Relaxed structures from a DFT study of CH3NC(CH2)NCH2 adsorbed on Si-terminated NiSi2(111)

They can include metastable forms and reference structures, such as a clean host or a free molecule. Learned potentials proposed many of the starting structures, and made any amorphous part.

A slab (C4H7N2Ni36Si72), relaxed in rev-vdW-DF2 with the first 54 atoms held:
121
Lattice="11.5344 0 0 -5.7672 9.9891 0 0 0 27.5" pbc="T T F"
Si 0 2.22 6
Si 3.845 2.22 6
Si 7.69 2.22 6
Si -1.922 5.55 6
Si 1.922 5.55 6
Si 5.767 5.55 6
Si -3.845 8.879 6
Si 0 8.879 6
Si 3.845 8.879 6
Ni 1.922 1.11 6.785
Ni 5.767 1.11 6.785
Ni 9.612 1.11 6.785
Ni 0 4.44 6.785
Ni 3.845 4.44 6.785
Ni 7.69 4.44 6.785
Ni -1.922 7.769 6.785
Ni 1.922 7.769 6.785
Ni 5.767 7.769 6.785
Si 0 0 7.57
Si 3.845 0 7.57
Si 7.69 0 7.57
Si -1.922 3.33 7.57
Si 1.922 3.33 7.57
Si 5.767 3.33 7.57
Si -3.845 6.659 7.57
Si 0 6.659 7.57
Si 3.845 6.659 7.57
Si 1.922 1.11 9.139
Si 5.767 1.11 9.139
Si 9.612 1.11 9.139
Si 0 4.44 9.139
Si 3.845 4.44 9.139
Si 7.69 4.44 9.139
Si -1.922 7.769 9.139
Si 1.922 7.769 9.139
Si 5.767 7.769 9.139
Ni 0 0 9.924
Ni 3.845 0 9.924
Ni 7.69 0 9.924
Ni -1.922 3.33 9.924
Ni 1.922 3.33 9.924
Ni 5.767 3.33 9.924
Ni -3.845 6.659 9.924
Ni 0 6.659 9.924
Ni 3.845 6.659 9.924
Si 0 2.22 10.709
Si 3.845 2.22 10.709
Si 7.69 2.22 10.709
Si -1.922 5.55 10.709
Si 1.922 5.55 10.709
Si 5.767 5.55 10.709
Si -3.845 8.879 10.709
Si 0 8.879 10.709
Si 3.845 8.879 10.709
Si -1.904 3.3 12.271
Si 1.953 3.313 12.281
Si 5.798 3.312 12.268
Si -3.817 6.639 12.284
Si 0.032 6.637 12.282
Si 3.873 6.64 12.281
Si -5.732 9.967 12.28
Si -1.885 9.975 12.283
Si 1.958 9.974 12.274
Ni 0.021 2.197 13.045
Ni -1.9 5.505 13.041
Ni 5.801 5.524 13.047
Ni 0.046 8.87 13.048
Ni 3.89 2.205 13.051
Ni 7.704 2.201 13.079
Ni 1.954 5.529 13.063
Ni -3.808 8.862 13.075
Ni 3.888 8.864 13.054
Si 1.959 1.101 13.799
Si 9.636 1.09 13.844
Si 0.033 4.416 13.847
Si -1.874 7.733 13.778
Si 5.804 7.74 13.842
Si 5.791 1.085 13.895
Si 3.884 4.42 13.861
Si 7.717 4.421 13.884
Si 1.97 7.752 13.853
Si 0.042 2.192 15.438
Si -1.871 5.496 15.442
Si 3.9 2.199 15.46
Si 7.705 2.193 15.464
Si 1.979 5.516 15.453
Si 5.804 5.507 15.45
Si -3.772 8.835 15.507
Si 3.913 8.847 15.463
Si 0.084 8.853 15.451
Ni -1.812 7.709 16.007
Ni 1.982 1.096 16.055
Ni 9.63 1.092 16.133
Ni 0.053 4.395 16.148
Ni 5.839 7.721 16.113
Ni 5.782 1.064 16.22
Ni 3.894 4.413 16.168
Ni 7.729 4.415 16.202
Ni 2.007 7.74 16.158
Si 0.046 0.017 16.883
Si -1.871 3.3 16.896
Si 1.972 3.274 16.892
Si 5.804 3.299 16.922
Si 0.068 6.634 16.86
Si 3.929 6.64 16.917
Si 1.966 9.961 16.901
Si -3.762 6.631 16.971
Si -1.942 9.884 16.962
N -3.248 7.104 18.603
C 0.377 0.013 18.805
C -2.406 9.456 18.83
C -3.546 8.468 18.867
N -4.809 8.714 18.952
H 0.994 0.896 19.063
H -1.209 6.697 19.146
H -2.343 5.326 19.221
H 10.943 0.06 19.328
H -1.494 9.031 19.278
H 3.115 0.405 19.352
C -2.253 6.409 19.398
H -2.426 6.603 20.468

A slab (C4H7N2Ni36Si72), relaxed in rev-vdW-DF2 with the first 54 atoms held:
121
Lattice="11.5344 0 0 -5.7672 9.9891 0 0 0 27.5" pbc="T T F"
Si 0 2.22 6
Si 3.845 2.22 6
Si 7.69 2.22 6
Si -1.922 5.55 6
Si 1.922 5.55 6
Si 5.767 5.55 6
Si -3.845 8.879 6
Si 0 8.879 6
Si 3.845 8.879 6
Ni 1.922 1.11 6.785
Ni 5.767 1.11 6.785
Ni 9.612 1.11 6.785
Ni 0 4.44 6.785
Ni 3.845 4.44 6.785
Ni 7.69 4.44 6.785
Ni -1.922 7.769 6.785
Ni 1.922 7.769 6.785
Ni 5.767 7.769 6.785
Si 0 0 7.57
Si 3.845 0 7.57
Si 7.69 0 7.57
Si -1.922 3.33 7.57
Si 1.922 3.33 7.57
Si 5.767 3.33 7.57
Si -3.845 6.659 7.57
Si 0 6.659 7.57
Si 3.845 6.659 7.57
Si 1.922 1.11 9.139
Si 5.767 1.11 9.139
Si 9.612 1.11 9.139
Si 0 4.44 9.139
Si 3.845 4.44 9.139
Si 7.69 4.44 9.139
Si -1.922 7.769 9.139
Si 1.922 7.769 9.139
Si 5.767 7.769 9.139
Ni 0 0 9.924
Ni 3.845 0 9.924
Ni 7.69 0 9.924
Ni -1.922 3.33 9.924
Ni 1.922 3.33 9.924
Ni 5.767 3.33 9.924
Ni -3.845 6.659 9.924
Ni 0 6.659 9.924
Ni 3.845 6.659 9.924
Si 0 2.22 10.709
Si 3.845 2.22 10.709
Si 7.69 2.22 10.709
Si -1.922 5.55 10.709
Si 1.922 5.55 10.709
Si 5.767 5.55 10.709
Si -3.845 8.879 10.709
Si 0 8.879 10.709
Si 3.845 8.879 10.709
Si -1.89 3.318 12.288
Si 1.959 3.309 12.265
Si 5.812 3.321 12.278
Si -3.812 6.644 12.271
Si 0.018 6.628 12.265
Si 3.878 6.645 12.273
Si -5.735 9.978 12.273
Si -1.891 9.968 12.27
Si 1.959 9.972 12.281
Ni 1.945 5.525 13.041
Ni 0.029 8.835 13.042
Ni -3.81 8.866 13.049
Ni 0.052 2.208 13.072
Ni 3.886 2.204 13.061
Ni 7.728 2.206 13.091
Ni -1.899 5.54 13.095
Ni 5.803 5.538 13.062
Ni 3.885 8.862 13.063
Si 5.809 1.066 13.786
Si 9.667 1.091 13.843
Si 3.874 4.431 13.813
Si 1.963 7.738 13.813
Si 1.969 1.089 13.868
Si 0.03 4.427 13.867
Si 7.716 4.429 13.885
Si -1.895 7.759 13.883
Si 5.814 7.755 13.85
Si 3.928 2.198 15.412
Si 1.967 5.513 15.414
Si 0.06 8.798 15.405
Si 3.935 8.843 15.447
Si -3.822 8.852 15.423
Si 0.094 2.21 15.458
Si 7.782 2.224 15.487
Si -1.886 5.55 15.489
Si 5.818 5.562 15.451
Ni 5.883 1.016 16.028
Ni 9.723 1.09 16.139
Ni 3.894 4.424 16.099
Ni 1.997 7.721 16.096
Ni 2.035 1.093 16.198
Ni 0.04 4.433 16.181
Ni 7.717 4.43 16.211
Ni -1.874 7.8 16.22
Ni 5.827 7.755 16.175
Si 2.039 9.965 16.804
Si -1.873 3.304 16.926
Si 1.987 3.331 16.895
Si 5.769 3.275 16.871
Si 3.893 6.623 16.888
Si -3.789 6.657 16.927
Si 0.077 6.661 16.918
Si -5.678 9.976 16.911
Si 3.927 0.027 16.956
N 5.25 0.788 18.018
C 5.292 2.227 18.459
N 1.642 9.968 18.543
H 4.308 2.544 18.845
C 0.289 9.913 18.854
H 3.604 9.572 19.152
H 6.033 2.318 19.267
H 2.453 8.257 19.533
C 2.577 9.354 19.48
C -0.281 9.191 19.84
H -1.347 9.285 20.037
H 0.299 8.516 20.465
H 2.427 9.779 20.485

A slab (C4H7N2Ni36Si72), relaxed in rev-vdW-DF2 with the first 54 atoms held:
121
Lattice="11.5344 0 0 -5.7672 9.9891 0 0 0 27.5" pbc="T T F"
Si 0 2.22 6
Si 3.845 2.22 6
Si 7.69 2.22 6
Si -1.922 5.55 6
Si 1.922 5.55 6
Si 5.767 5.55 6
Si -3.845 8.879 6
Si 0 8.879 6
Si 3.845 8.879 6
Ni 1.922 1.11 6.785
Ni 5.767 1.11 6.785
Ni 9.612 1.11 6.785
Ni 0 4.44 6.785
Ni 3.845 4.44 6.785
Ni 7.69 4.44 6.785
Ni -1.922 7.769 6.785
Ni 1.922 7.769 6.785
Ni 5.767 7.769 6.785
Si 0 0 7.57
Si 3.845 0 7.57
Si 7.69 0 7.57
Si -1.922 3.33 7.57
Si 1.922 3.33 7.57
Si 5.767 3.33 7.57
Si -3.845 6.659 7.57
Si 0 6.659 7.57
Si 3.845 6.659 7.57
Si 1.922 1.11 9.139
Si 5.767 1.11 9.139
Si 9.612 1.11 9.139
Si 0 4.44 9.139
Si 3.845 4.44 9.139
Si 7.69 4.44 9.139
Si -1.922 7.769 9.139
Si 1.922 7.769 9.139
Si 5.767 7.769 9.139
Ni 0 0 9.924
Ni 3.845 0 9.924
Ni 7.69 0 9.924
Ni -1.922 3.33 9.924
Ni 1.922 3.33 9.924
Ni 5.767 3.33 9.924
Ni -3.845 6.659 9.924
Ni 0 6.659 9.924
Ni 3.845 6.659 9.924
Si 0 2.22 10.709
Si 3.845 2.22 10.709
Si 7.69 2.22 10.709
Si -1.922 5.55 10.709
Si 1.922 5.55 10.709
Si 5.767 5.55 10.709
Si -3.845 8.879 10.709
Si 0 8.879 10.709
Si 3.845 8.879 10.709
Si -1.892 3.315 12.28
Si 1.961 3.316 12.27
Si 5.78 3.304 12.274
Si -3.813 6.637 12.28
Si 0.031 6.638 12.283
Si 3.873 6.645 12.283
Si -5.729 9.974 12.284
Si -1.887 9.967 12.267
Si 1.95 9.968 12.282
Ni 0.055 2.212 13.041
Ni 7.7 2.203 13.043
Ni 5.788 5.518 13.047
Ni -3.797 8.867 13.04
Ni 3.861 2.182 13.079
Ni -1.89 5.529 13.062
Ni 1.963 5.532 13.057
Ni 0.035 8.861 13.057
Ni 3.878 8.862 13.073
Si 9.65 1.112 13.762
Si 7.719 4.422 13.849
Si 1.956 7.747 13.846
Si 5.815 7.747 13.795
Si 1.94 1.076 13.908
Si 5.793 1.085 13.865
Si 0.044 4.424 13.86
Si 3.874 4.407 13.856
Si -1.881 7.75 13.86
Si 7.709 2.196 15.442
Si 5.811 5.504 15.443
Si -3.762 8.832 15.439
Si 0.06 2.199 15.451
Si 3.849 2.152 15.467
Si -1.868 5.508 15.454
Si 1.98 5.521 15.467
Si 0.053 8.84 15.466
Si 3.902 8.854 15.509
Ni 9.658 1.132 15.988
Ni 5.857 7.733 16.044
Ni 3.885 4.371 16.15
Ni 1.984 7.744 16.121
Ni 1.913 1.03 16.246
Ni 5.785 1.069 16.167
Ni 0.066 4.42 16.16
Ni 7.727 4.409 16.153
Ni -1.851 7.722 16.166
Si 7.768 0.027 16.922
Si -1.871 3.293 16.875
Si 1.96 3.284 16.913
Si 5.811 3.291 16.886
Si -3.8 6.638 16.883
Si 0.088 6.643 16.913
Si 3.955 6.608 16.909
Si -1.892 9.941 16.921
Si 5.706 9.884 16.995
N 5.027 9.843 18.651
C 8.29 0.229 18.791
C 4.264 6.958 18.806
C 3.711 9.303 18.885
H 8.489 1.294 18.977
H 5.346 7.135 18.954
N 3.4 8.062 19.027
H -0.914 1.924 19.242
H 3.927 6.084 19.385
H 1.7 9.857 19.424
C -0.394 0.986 19.525
H 0.689 1.168 19.461
H 10.887 0.743 20.567

A slab (C4H7N2Ni36Si72), relaxed in rev-vdW-DF2 with the first 54 atoms held:
121
Lattice="11.5344 0 0 -5.7672 9.9891 0 0 0 27.5" pbc="T T F"
Si 0 2.22 6
Si 3.845 2.22 6
Si 7.69 2.22 6
Si -1.922 5.55 6
Si 1.922 5.55 6
Si 5.767 5.55 6
Si -3.845 8.879 6
Si 0 8.879 6
Si 3.845 8.879 6
Ni 1.922 1.11 6.785
Ni 5.767 1.11 6.785
Ni 9.612 1.11 6.785
Ni 0 4.44 6.785
Ni 3.845 4.44 6.785
Ni 7.69 4.44 6.785
Ni -1.922 7.769 6.785
Ni 1.922 7.769 6.785
Ni 5.767 7.769 6.785
Si 0 0 7.57
Si 3.845 0 7.57
Si 7.69 0 7.57
Si -1.922 3.33 7.57
Si 1.922 3.33 7.57
Si 5.767 3.33 7.57
Si -3.845 6.659 7.57
Si 0 6.659 7.57
Si 3.845 6.659 7.57
Si 1.922 1.11 9.139
Si 5.767 1.11 9.139
Si 9.612 1.11 9.139
Si 0 4.44 9.139
Si 3.845 4.44 9.139
Si 7.69 4.44 9.139
Si -1.922 7.769 9.139
Si 1.922 7.769 9.139
Si 5.767 7.769 9.139
Ni 0 0 9.924
Ni 3.845 0 9.924
Ni 7.69 0 9.924
Ni -1.922 3.33 9.924
Ni 1.922 3.33 9.924
Ni 5.767 3.33 9.924
Ni -3.845 6.659 9.924
Ni 0 6.659 9.924
Ni 3.845 6.659 9.924
Si 0 2.22 10.709
Si 3.845 2.22 10.709
Si 7.69 2.22 10.709
Si -1.922 5.55 10.709
Si 1.922 5.55 10.709
Si 5.767 5.55 10.709
Si -3.845 8.879 10.709
Si 0 8.879 10.709
Si 3.845 8.879 10.709
Si -1.893 3.318 12.281
Si 1.966 3.315 12.271
Si 5.783 3.302 12.275
Si -3.814 6.638 12.281
Si 0.031 6.639 12.284
Si 3.873 6.643 12.281
Si -5.729 9.977 12.283
Si -1.89 9.964 12.269
Si 1.949 9.969 12.28
Ni 0.058 2.216 13.035
Ni 7.702 2.2 13.043
Ni -3.803 8.867 13.048
Ni 3.868 2.177 13.081
Ni -1.891 5.533 13.064
Ni 1.965 5.53 13.06
Ni 5.789 5.517 13.05
Ni 0.034 8.862 13.055
Ni 3.877 8.861 13.065
Si 9.652 1.11 13.761
Si 1.955 7.748 13.841
Si 5.812 7.744 13.794
Si 1.943 1.075 13.906
Si 5.801 1.081 13.877
Si 0.041 4.429 13.859
Si 3.876 4.402 13.852
Si 7.723 4.417 13.851
Si -1.885 7.754 13.865
Si 0.072 2.228 15.434
Si 7.722 2.191 15.448
Si 5.812 5.493 15.448
Si 3.865 2.137 15.469
Si -1.873 5.518 15.457
Si 1.988 5.524 15.471
Si -3.79 8.832 15.458
Si 0.047 8.84 15.463
Si 3.895 8.866 15.488
Ni 9.68 1.145 15.995
Ni 5.826 7.718 16.038
Ni 3.889 4.353 16.14
Ni 1.981 7.75 16.115
Ni 1.917 1.035 16.241
Ni 5.811 1.059 16.186
Ni 0.069 4.436 16.166
Ni 7.733 4.404 16.155
Ni -1.865 7.729 16.169
Si 7.814 0.012 16.938
Si -1.861 3.304 16.877
Si 1.96 3.281 16.913
Si 5.817 3.285 16.891
Si -3.823 6.639 16.901
Si 3.928 6.591 16.904
Si 0.083 6.657 16.912
Si -1.885 9.944 16.926
Si 5.674 9.954 16.971
N 5.142 9.515 18.618
C 8.454 0.146 18.775
C 4.122 6.744 18.84
C 3.788 9.122 18.899
H 8.758 1.184 18.971
H 5.207 6.721 19.057
N 3.39 7.925 19.172
H 6.7 8.128 19.178
H 3.647 5.862 19.298
H 1.86 9.83 19.432
C 6.17 9.03 19.548
H -4.612 9.819 19.695
H 5.71 8.794 20.517

A slab (C4H7N2Ni36Si72), relaxed in rev-vdW-DF2 with the first 54 atoms held:
121
Lattice="11.5344 0 0 -5.7672 9.9891 0 0 0 27.5" pbc="T T F"
Si 0 2.22 6
Si 3.845 2.22 6
Si 7.69 2.22 6
Si -1.922 5.55 6
Si 1.922 5.55 6
Si 5.767 5.55 6
Si -3.845 8.879 6
Si 0 8.879 6
Si 3.845 8.879 6
Ni 1.922 1.11 6.785
Ni 5.767 1.11 6.785
Ni 9.612 1.11 6.785
Ni 0 4.44 6.785
Ni 3.845 4.44 6.785
Ni 7.69 4.44 6.785
Ni -1.922 7.769 6.785
Ni 1.922 7.769 6.785
Ni 5.767 7.769 6.785
Si 0 0 7.57
Si 3.845 0 7.57
Si 7.69 0 7.57
Si -1.922 3.33 7.57
Si 1.922 3.33 7.57
Si 5.767 3.33 7.57
Si -3.845 6.659 7.57
Si 0 6.659 7.57
Si 3.845 6.659 7.57
Si 1.922 1.11 9.139
Si 5.767 1.11 9.139
Si 9.612 1.11 9.139
Si 0 4.44 9.139
Si 3.845 4.44 9.139
Si 7.69 4.44 9.139
Si -1.922 7.769 9.139
Si 1.922 7.769 9.139
Si 5.767 7.769 9.139
Ni 0 0 9.924
Ni 3.845 0 9.924
Ni 7.69 0 9.924
Ni -1.922 3.33 9.924
Ni 1.922 3.33 9.924
Ni 5.767 3.33 9.924
Ni -3.845 6.659 9.924
Ni 0 6.659 9.924
Ni 3.845 6.659 9.924
Si 0 2.22 10.709
Si 3.845 2.22 10.709
Si 7.69 2.22 10.709
Si -1.922 5.55 10.709
Si 1.922 5.55 10.709
Si 5.767 5.55 10.709
Si -3.845 8.879 10.709
Si 0 8.879 10.709
Si 3.845 8.879 10.709
Si -1.89 3.315 12.282
Si 1.971 3.305 12.272
Si 5.791 3.313 12.274
Si -3.813 6.639 12.28
Si 0.031 6.638 12.281
Si 3.876 6.646 12.282
Si -5.734 9.971 12.284
Si -1.893 9.966 12.268
Si 1.947 9.973 12.281
Ni 0.059 2.206 13.042
Ni 7.706 2.206 13.045
Ni 1.965 5.519 13.047
Ni -3.811 8.864 13.048
Ni 3.887 2.179 13.078
Ni -1.889 5.531 13.061
Ni 5.79 5.535 13.055
Ni 0.024 8.866 13.051
Ni 3.874 8.863 13.075
Si 9.653 1.111 13.775
Si 0.037 4.42 13.85
Si 3.884 4.405 13.847
Si 1.948 7.743 13.8
Si 5.807 7.753 13.842
Si 1.958 1.081 13.883
Si 5.815 1.078 13.895
Si 7.715 4.427 13.852
Si -1.892 7.752 13.857
Si 0.077 2.194 15.445
Si 1.982 5.503 15.441
Si -3.773 8.836 15.448
Si 3.915 2.151 15.466
Si 7.723 2.208 15.451
Si -1.867 5.516 15.45
Si 5.816 5.528 15.461
Si 0.045 8.84 15.458
Si 3.9 8.867 15.509
Ni 9.664 1.139 16.004
Ni 3.908 4.367 16.136
Ni 1.959 7.73 16.056
Ni 5.827 7.758 16.114
Ni 5.854 1.046 16.22
Ni 1.98 1.058 16.201
Ni 0.067 4.41 16.15
Ni 7.727 4.43 16.155
Ni -1.87 7.727 16.164
Si -1.882 3.307 16.86
Si 1.975 3.295 16.897
Si 5.825 3.287 16.901
Si -3.816 6.648 16.912
Si 0.074 6.639 16.893
Si 3.862 6.594 16.885
Si -1.861 9.941 16.921
Si 2.078 9.93 16.962
Si -5.731 9.979 16.971
N 10.906 0.205 18.602
C 3.69 6.896 18.805
C 2.679 9.754 18.83
C 4.104 9.258 18.868
N 4.518 8.039 18.954
H 2.615 6.994 19.055
H 0.464 1.878 19.207
H 10.244 2.175 19.15
H 8.362 0.77 19.274
H 4.125 6.033 19.332
C -0.517 1.415 19.395
H 1.989 9.076 19.356
H -0.588 1.169 20.466
